Relaxed surfaces of NbVC2 (R-3m)

Miller indices refer to the conventional cell with roughly a = 3.1 Å, c = 15.0 Å. A slab's termination, or an adsorbate's site, needn't be the most stable one. Unless it was free, the lattice is the bulk crystal's, which may come from another functional.

A (10-14) slab (14 C, 7 Nb and 7 V atoms), relaxed in r2SCAN:
28
Lattice="3.0692 0 0 0 6.0953 0 0 0 27.8427" pbc="T T F"
C 0 3.066 7.39
C 0 5.976 7.415
Nb 1.535 1.458 7.524
V 1.535 4.543 7.631
C 1.535 4.593 9.541
C 1.535 1.421 9.594
Nb 0 2.995 9.654
V 0 6.07 9.653
C 0 0.042 11.722
V 1.535 1.501 11.732
Nb 1.535 4.552 11.744
C 0 2.963 11.833
Nb 0 0 13.921
C 1.535 1.584 13.876
V 0 3.048 13.921
C 1.535 4.512 13.967
C 0 3.132 16.01
Nb 1.535 1.544 16.098
V 1.535 4.594 16.111
C 0 6.053 16.12
V 0 0.025 18.19
Nb 0 3.1 18.189
C 1.535 4.674 18.249
C 1.535 1.502 18.302
V 1.535 1.552 20.212
Nb 1.535 4.637 20.318
C 0 0.119 20.427
C 0 3.03 20.453

A (10-14) slab with NbV beyond the crystal's formula (18 C, 10 Nb and 10 V atoms), relaxed in r2SCAN:
38
Lattice="6.1384 0 0 3.0692 6.0953 0 0 0 23.5176" pbc="T T F"
C 6.138 3.029 7.296
C 6.138 0.093 7.391
C 3.069 0.189 7.383
Nb 4.677 4.704 7.536
Nb 7.6 4.704 7.536
V 1.406 1.478 7.625
V 4.733 1.478 7.625
V 3.069 0.041 9.638
V 6.138 0.011 9.619
C 1.534 1.502 9.555
C 4.604 1.502 9.555
Nb 6.138 3.108 9.594
C 4.608 4.683 9.626
C 7.669 4.683 9.626
Nb 3.069 3.11 9.67
C 6.138 6.042 11.737
C 3.069 6.056 11.719
Nb 1.511 1.545 11.759
Nb 4.628 1.545 11.759
C 3.069 3.144 11.781
C 6.138 3.13 11.798
V 4.604 4.593 11.759
V 7.673 4.593 11.759
Nb 6.138 6.077 13.847
V 3.069 3.05 13.88
V 6.138 3.08 13.898
C 4.6 4.503 13.892
C 7.677 4.503 13.892
Nb 3.069 6.078 13.924
C 1.534 1.588 13.963
C 4.604 1.588 13.963
V 1.406 1.613 15.892
V 4.733 1.613 15.892
Nb 4.531 4.482 15.981
Nb 7.746 4.482 15.981
C 3.069 2.902 16.134
C 6.138 2.998 16.127
C 6.138 0.062 16.222
